Relaxed point defects in CuGeP14 (P-1)

Each is one defect in a periodic cell, named by the atoms that it adds and removes. Nearby atoms may have rearranged, and its site needn't be the most stable one. Unless it was free, the lattice is the bulk crystal's, which may come from another functional.

P in place of one Cu atom (Cu3Ge4P57, charge +4), loosely relaxed in r2SCAN:
64
Lattice="2.5283 -6.1053 -10.1305 -9.7894 -7.2122 0.6952 -9.8388 7.1791 0.1796" pbc="T T T"
Ge -2.693 -5.747 -8.728
P 0.636 -5.981 -8.369
P -2.793 -3.371 -8.412
Ge -12.511 -5.811 -8.261
P -12.613 -3.411 -7.99
P -9.178 -6.022 -7.907
P -6.082 -5.999 -7.919
P -9.224 -3.744 -7.891
P -5.971 -3.744 -7.788
P -9.222 -10.937 -7.6
P -15.879 -6.002 -7.573
P -15.786 -3.744 -7.482
P -1.092 -6.65 -7.266
P -4.194 -6.749 -7.197
P -1.129 -3.224 -6.989
P -10.886 -6.695 -6.77
P -14.04 -6.756 -6.738
P -4.138 -3.32 -6.656
P -7.592 0.721 -6.73
P -10.923 -3.126 -6.627
P -7.616 -6.56 -6.446
P -7.627 -3.238 -6.431
P -14.004 -3.295 -6.278
P -7.543 -10.508 -6.175
P -1.407 -5.076 -5.76
P -3.701 -5.249 -5.613
P -11.294 -4.994 -5.46
Cu -7.557 -1.189 -5.488
Cu -7.529 -8.455 -5.206
P -7.498 2.277 -5.243
P -13.606 -5.211 -5.146
P -7.568 -4.927 -4.969
P -9.612 -1.157 -4.418
P -9.598 -8.464 -4.168
P -3.544 -0.871 -4.039
Cu -9.501 2.268 -4.048
P -9.58 -4.907 -3.876
P -5.845 -1.051 -3.932
P -13.347 -0.898 -3.59
P -15.649 -1.055 -3.48
P -9.545 4.424 -3.101
P -3.076 -2.764 -2.93
P -9.525 -2.712 -2.929
P -6.056 -2.936 -2.758
P -9.531 0.266 -2.789
P -9.516 -6.975 -2.639
P -12.976 -2.849 -2.553
P -6.219 0.49 -2.412
P -3.133 0.653 -2.448
P -15.974 -2.9 -2.261
P -15.93 0.551 -2.007
P -12.841 0.542 -1.949
P -1.285 -2.264 -1.768
P -1.223 -0.007 -1.673
P -7.873 4.906 -1.685
P -7.798 -2.538 -1.476
P -11.142 -2.539 -1.386
P -7.918 -0.277 -1.34
P -4.487 -2.736 -1.236
P -10.993 -0.284 -1.207
Ge -4.625 -0.36 -0.915
P -17.702 -0.053 -0.936
P -14.332 -2.797 -0.806
Ge -14.404 -0.42 -0.47

P in place of one Cu atom (Cu3Ge4P57, charge -2), loosely relaxed in r2SCAN:
64
Lattice="2.5283 -6.1053 -10.1305 -9.7894 -7.2122 0.6952 -9.8388 7.1791 0.1796" pbc="T T T"
Ge -2.919 -5.983 -8.748
Ge -12.616 -5.882 -8.428
P -2.953 -3.578 -8.443
P 0.435 -6.1 -8.314
P 0.373 -3.835 -8.328
P -6.215 -6.04 -7.987
P -12.712 -3.504 -8.01
P -6.15 -3.802 -7.92
P -6.172 -11.033 -7.842
P -16.183 -6.102 -7.773
P -9.318 -6.042 -7.848
P -9.418 -3.803 -7.738
P -1.286 -6.71 -7.185
P -14.288 -6.876 -7.071
P -4.401 -6.739 -7.056
P -1.304 -3.291 -7.026
P -11.088 -6.845 -6.917
P -4.342 -3.349 -6.762
P -7.719 0.644 -6.733
P -11.154 -3.358 -6.464
P -7.663 -6.48 -6.379
P -14.237 -3.473 -6.425
P -7.69 -10.542 -6.284
P -7.659 -3.358 -6.329
P -1.55 -5.083 -5.731
P -3.89 -5.181 -5.533
P -13.944 -5.454 -5.427
P -11.685 -5.299 -5.448
Cu -7.499 -1.238 -5.4
Cu -7.462 -8.482 -5.258
P -7.595 2.271 -5.333
P -7.609 -4.943 -4.909
P -3.397 -0.944 -4.252
P -9.421 -1.23 -4.115
Cu -9.567 2.333 -4.091
P -9.32 -8.329 -3.939
P -5.703 -0.976 -3.901
P -10.942 -5.262 -3.55
P -15.523 -1.111 -3.513
P -13.165 -0.845 -3.544
P -9.402 4.39 -3.113
P -2.973 -2.677 -2.879
P -9.367 0.465 -2.803
P -9.23 -2.729 -2.555
P -5.979 -2.723 -2.515
P -5.89 0.709 -2.486
P -9.152 -6.784 -2.411
P -12.674 -2.71 -2.442
P -12.434 -6.433 -2.346
P -15.715 -2.989 -2.304
P -15.883 0.426 -1.986
P -12.715 0.698 -1.966
P -1.125 -2.241 -1.795
P -1.021 -0.005 -1.737
P -7.656 4.602 -1.693
P -7.661 0.204 -1.369
P -4.308 -2.377 -1.161
P -10.9 -2.214 -1.196
P -7.613 -2.039 -1.207
P -10.818 0.033 -1.177
P -14.133 -2.716 -0.801
P -17.49 -0.385 -0.788
Ge -4.245 0.04 -0.848
Ge -14.261 -0.351 -0.532

P in place of one Cu atom (Cu3Ge4P57, charge +1, atomic moments summing to 0.5 μB), loosely relaxed in r2SCAN:
64
Lattice="2.5283 -6.1053 -10.1305 -9.7894 -7.2122 0.6952 -9.8388 7.1791 0.1796" pbc="T T T"
Ge -2.752 -5.749 -8.751
P -2.847 -3.372 -8.451
P 0.491 -5.966 -8.368
Ge -12.504 -5.807 -8.3
P -6.218 -6.019 -7.999
P -6.075 -3.754 -7.999
P -12.63 -3.429 -7.891
P -6.108 -10.887 -7.78
P -16.097 -5.956 -7.787
P -9.362 -10.916 -7.62
P -9.299 -6.007 -7.628
P -9.425 -3.771 -7.586
P -4.313 -6.728 -7.267
P -1.204 -6.646 -7.231
P -14.241 -6.798 -7.045
P -1.238 -3.202 -6.976
P -4.282 -3.316 -6.789
P -7.668 0.753 -6.814
P -11.078 -6.755 -6.662
P -7.571 -3.213 -6.465
P -7.576 -6.463 -6.319
P -14.181 -3.434 -6.337
P -11.147 -3.355 -6.263
P -7.659 -10.466 -6.24
P -1.508 -5.053 -5.751
P -3.847 -5.22 -5.675
Cu -7.444 -1.14 -5.548
P -13.924 -5.415 -5.359
P -7.611 2.302 -5.326
Cu -7.543 -8.43 -5.185
P -11.648 -5.26 -5.132
P -7.152 -4.76 -4.959
P -9.433 -1.08 -4.397
Cu -9.561 2.319 -4.067
P -9.168 -4.651 -4.038
P -5.741 -0.976 -3.96
P -3.42 -0.824 -4.012
P -9.49 -8.33 -3.942
P -13.314 -0.943 -3.643
P -15.622 -1.126 -3.49
P -9.48 4.392 -3.081
P -9.307 -2.699 -2.997
P -3.019 -2.755 -2.932
P -9.457 0.362 -2.811
P -6.013 -2.824 -2.719
P -12.898 -2.89 -2.631
P -6.097 0.591 -2.462
P -9.379 -6.867 -2.355
P -2.942 0.64 -2.385
P -15.877 -2.988 -2.273
P -15.896 0.441 -1.973
P -12.773 0.486 -2.004
P -7.774 4.723 -1.65
P -11.059 4.778 -1.559
P -11.018 -2.579 -1.525
P -1.116 -0.159 -1.543
P -7.72 -2.347 -1.441
P -7.822 -0.089 -1.364
P -10.913 -0.331 -1.272
P -4.422 -2.675 -1.235
Ge -4.546 -0.296 -0.931
P -14.213 -2.836 -0.847
P -17.58 -0.236 -0.808
Ge -14.31 -0.448 -0.483

P in place of one Cu atom (Cu3Ge4P57, charge -1, atomic moments summing to 0.5 μB), loosely relaxed in r2SCAN:
64
Lattice="2.5283 -6.1053 -10.1305 -9.7894 -7.2122 0.6952 -9.8388 7.1791 0.1796" pbc="T T T"
Ge -2.892 -5.932 -8.76
Ge -12.61 -5.865 -8.424
P -2.947 -3.537 -8.434
P 0.45 -6.087 -8.323
P 0.383 -3.822 -8.326
P -6.216 -6.028 -7.976
P -12.703 -3.488 -8.005
P -9.312 -6.039 -7.873
P -6.145 -3.792 -7.887
P -6.158 -11.024 -7.834
P -16.158 -6.097 -7.751
P -9.416 -3.788 -7.764
P -1.274 -6.704 -7.202
P -4.383 -6.748 -7.099
P -14.263 -6.862 -7.043
P -1.292 -3.282 -7.016
P -11.069 -6.833 -6.912
P -4.328 -3.35 -6.738
P -7.715 0.647 -6.731
P -11.139 -3.335 -6.468
P -7.683 -6.484 -6.39
P -14.226 -3.449 -6.419
P -7.679 -10.54 -6.28
P -7.694 -3.352 -6.338
P -1.538 -5.088 -5.736
P -3.869 -5.208 -5.56
P -11.66 -5.286 -5.465
P -13.92 -5.422 -5.405
Cu -7.53 -1.242 -5.398
Cu -7.457 -8.475 -5.267
P -7.589 2.271 -5.329
P -7.736 -4.952 -4.912
P -3.408 -0.975 -4.247
P -9.428 -1.233 -4.095
Cu -9.559 2.321 -4.091
P -9.329 -8.352 -3.955
P -5.721 -1 -3.907
P -13.151 -0.835 -3.562
P -10.93 -5.279 -3.5
P -15.516 -1.094 -3.529
P -9.412 4.374 -3.114
P -2.981 -2.703 -2.874
P -9.369 0.466 -2.789
P -9.235 -2.728 -2.531
P -5.994 -2.747 -2.514
P -5.903 0.691 -2.504
P -9.191 -6.85 -2.407
P -12.656 -2.697 -2.444
P -12.437 -6.481 -2.323
P -15.72 -2.97 -2.325
P -15.871 0.453 -2.008
P -12.711 0.702 -1.979
P -1.132 -2.283 -1.789
P -1.039 -0.04 -1.707
P -7.658 4.639 -1.709
P -7.662 0.192 -1.361
P -4.326 -2.416 -1.158
P -10.901 -2.204 -1.173
P -7.613 -2.051 -1.192
P -10.819 0.043 -1.168
Ge -4.278 -0.006 -0.877
P -14.136 -2.716 -0.818
P -17.479 -0.346 -0.805
Ge -14.258 -0.344 -0.543

P in place of one Ge atom (Cu4Ge3P57, charge -1), loosely relaxed in r2SCAN:
64
Lattice="2.5283 -6.1053 -10.1305 -9.7894 -7.2122 0.6952 -9.8388 7.1791 0.1796" pbc="T T T"
Ge -2.73 -5.808 -8.763
P -2.835 -3.428 -8.504
P 0.583 -6.007 -8.315
P -12.737 -3.915 -8.161
P -12.757 -6.204 -8.06
P -6.203 -6.074 -8.043
P -9.343 -3.902 -7.967
P -6.085 -3.828 -7.994
P -9.355 -6.152 -7.899
P -9.28 -10.964 -7.586
P -15.887 -3.882 -7.512
P -15.886 -6.134 -7.449
P -4.302 -6.763 -7.26
P -1.162 -6.651 -7.223
P -1.219 -3.219 -7.029
P -4.272 -3.356 -6.831
P -11.1 -3.339 -6.799
P -11.094 -6.72 -6.7
P -7.659 0.688 -6.651
P -7.68 -3.373 -6.513
P -14.045 -3.343 -6.479
P -14.092 -6.679 -6.358
P -7.672 -6.555 -6.435
P -7.584 -10.526 -6.174
P -1.49 -5.037 -5.759
P -3.829 -5.226 -5.693
Cu -7.563 -1.3 -5.521
P -11.3 -4.99 -5.32
Cu -7.513 -8.466 -5.181
P -7.576 2.289 -5.224
P -13.594 -4.985 -5.006
P -7.582 -4.934 -5.028
P -9.514 -1.255 -4.31
P -9.515 -8.427 -4
P -5.796 -1.097 -3.966
P -3.462 -0.913 -4.022
Cu -9.542 2.337 -4.038
Cu -9.551 -4.87 -3.801
P -13.316 -1.061 -3.755
P -15.604 -1.064 -3.467
P -9.442 4.403 -3.034
P -3.018 -2.795 -2.912
P -9.433 0.358 -2.896
P -9.486 -2.807 -2.816
P -6.08 -2.919 -2.706
P -9.436 -6.814 -2.585
P -6.108 0.517 -2.498
P -12.78 0.622 -2.413
P -2.994 0.614 -2.447
P -12.872 -2.776 -2.348
P -6.03 -6.554 -2.239
P -15.813 -2.799 -2.078
P -1.21 -2.334 -1.739
P -1.102 -0.089 -1.675
P -7.781 -2.373 -1.421
P -7.849 -0.118 -1.407
P -10.989 0.011 -1.399
P -11.027 -2.245 -1.312
P -4.456 -2.729 -1.24
Ge -4.559 -0.349 -0.959
P -17.614 0.001 -0.957
P -17.576 -2.261 -0.899
P -14.196 -2.375 -0.659
Ge -14.117 0.122 -0.506

P in place of one Ge atom (Cu10Ge9P141, charge +1), relaxed in r2SCAN:
160
Lattice="-7.3352 8.2696 -10.2087 -12.3178 -1.107 10.8257 -2.553 13.301 9.8728" pbc="T T T"
P -7.618 7.898 -6.952
P -7.643 11.09 -6.955
P -11.297 9.326 -5.834
P -7.541 9.488 -5.508
P -9.615 13.173 -4.801
Cu -9.534 9.507 -4.305
P -5.858 6.136 -4.207
P -9.543 11.576 -3.349
P -9.56 14.75 -3.341
P -9.522 7.567 -3.081
P -6.143 4.304 -2.956
P -12.942 11.608 -3.027
P -6.179 7.731 -2.727
P -16.02 7.739 -2.201
P -12.851 7.85 -2.172
P -11.129 12.015 -1.854
P -7.875 12.026 -1.923
P -7.947 14.283 -1.883
P -7.841 4.832 -1.662
P -11.016 14.263 -1.747
P -7.909 7.09 -1.626
P -4.504 4.493 -1.52
P -10.959 7.084 -1.462
P -14.356 11.686 -1.338
Ge -4.624 6.864 -1.203
Ge -14.43 6.833 -0.719
Ge -5.238 7.532 1.118
Ge -15.077 14.724 1.297
P -5.357 9.902 1.432
P -15.061 7.447 1.649
P -8.713 14.497 1.583
P -5.326 2.696 1.686
P -11.786 14.488 1.719
P -8.6 16.746 1.689
P -1.901 0.108 1.793
P -1.983 2.364 1.835
P -8.703 7.299 1.813
P -15.161 9.724 1.807
P -11.858 16.745 1.761
P -11.793 7.294 1.913
P -8.581 9.546 1.925
P -11.828 9.545 1.967
P -8.543 2.348 2.211
P -18.484 7.277 2.251
P -18.406 9.525 2.34
P -6.83 13.761 2.343
P -6.817 6.567 2.584
P -3.681 6.67 2.644
P -16.644 13.757 2.768
P -13.52 13.847 2.815
P -3.73 10.095 2.885
P -6.791 17.158 2.864
P -3.688 2.888 3.124
P -16.58 6.587 3.063
P -13.534 6.684 3.058
P -6.779 9.964 3.114
P -13.556 17.27 3.058
P -13.541 10.067 3.238
P -10.173 14.014 3.177
P -10.183 17.189 3.183
P -6.732 2.765 3.383
P -10.175 6.8 3.401
P -10.163 9.997 3.413
P -16.582 9.949 3.479
P -10.127 2.793 3.703
P -6.357 15.257 3.947
P -4.019 8.259 4.129
Cu -10.169 19.262 4.135
P -6.348 8.064 4.197
P -13.844 15.437 4.304
Cu -10.142 12.065 4.381
P -16.168 15.241 4.383
P -6.286 0.866 4.467
Cu -10.117 4.872 4.64
P -16.147 8.111 4.641
P -13.817 8.287 4.555
P -10.112 15.59 4.635
P -10.128 8.382 4.848
Cu -19.948 12.058 4.821
P -10.055 1.195 5.158
P -12.158 19.285 5.343
P -12.129 12.065 5.58
Cu -2.259 8.428 5.666
P -12.1 4.902 5.839
P -6.066 12.426 5.843
Cu -12.093 15.607 5.844
P -8.389 12.234 5.918
P -6.037 5.24 6.098
Cu -12.068 8.414 6.089
P -15.903 19.656 6.121
P -8.362 5.058 6.172
P -15.881 12.42 6.283
Cu -12.04 1.214 6.361
P -18.204 12.226 6.364
P -15.854 5.225 6.535
P -12.076 17.682 6.796
P -5.632 10.523 6.92
P -12.053 10.48 7.041
P -12.076 13.651 7.034
P -8.681 10.399 7.161
P -15.464 17.731 7.163
P -12.029 3.297 7.29
P -12.039 6.47 7.302
P -8.651 3.228 7.423
P -15.447 10.513 7.351
P -8.726 13.828 7.399
P -18.515 17.604 7.401
P -5.609 13.921 7.454
P -15.412 3.325 7.614
P -18.494 10.393 7.609
P -8.687 6.653 7.654
P -5.562 6.735 7.702
P -18.531 13.82 7.848
P -15.409 13.907 7.894
P -15.382 6.718 8.144
P -3.832 10.943 8.109
P -3.724 13.191 8.215
P -13.638 18.14 8.316
P -13.638 10.919 8.531
P -10.378 10.927 8.459
P -10.462 13.184 8.49
P -7.048 10.584 8.606
P -13.523 13.167 8.638
P -10.356 3.75 8.709
P -20.229 18.114 8.685
P -20.317 20.367 8.735
P -13.604 3.74 8.791
P -10.419 6.009 8.753
P -13.495 5.988 8.897
Ge -7.174 12.953 8.924
P -16.879 17.756 8.853
P -16.855 10.573 9.045
Ge -7.131 5.787 9.18
Ge -16.975 12.943 9.367
Ge -7.757 13.625 11.25
Ge -17.578 13.608 11.692
P -7.861 8.823 11.832
P -11.204 13.4 11.982
P -17.696 15.98 12.002
P -14.284 13.38 12.119
P -11.195 6.231 12.233
P -14.354 15.638 12.154
P -14.264 6.217 12.377
P -14.337 8.474 12.427
P -11.079 8.478 12.352
P -9.315 12.669 12.738
P -6.187 12.76 12.766
P -16.02 12.742 13.216
P -16.058 16.167 13.44
P -9.267 8.882 13.529
P -12.664 12.92 13.577
P -12.647 5.739 13.831
P -12.657 8.918 13.853
P -16.348 14.339 14.696
Cu -12.629 10.992 14.817
P -12.59 7.312 15.295
P -14.611 10.997 16.008
P -10.898 11.186 16.386
P -14.558 9.39 17.453
P -14.574 12.578 17.458
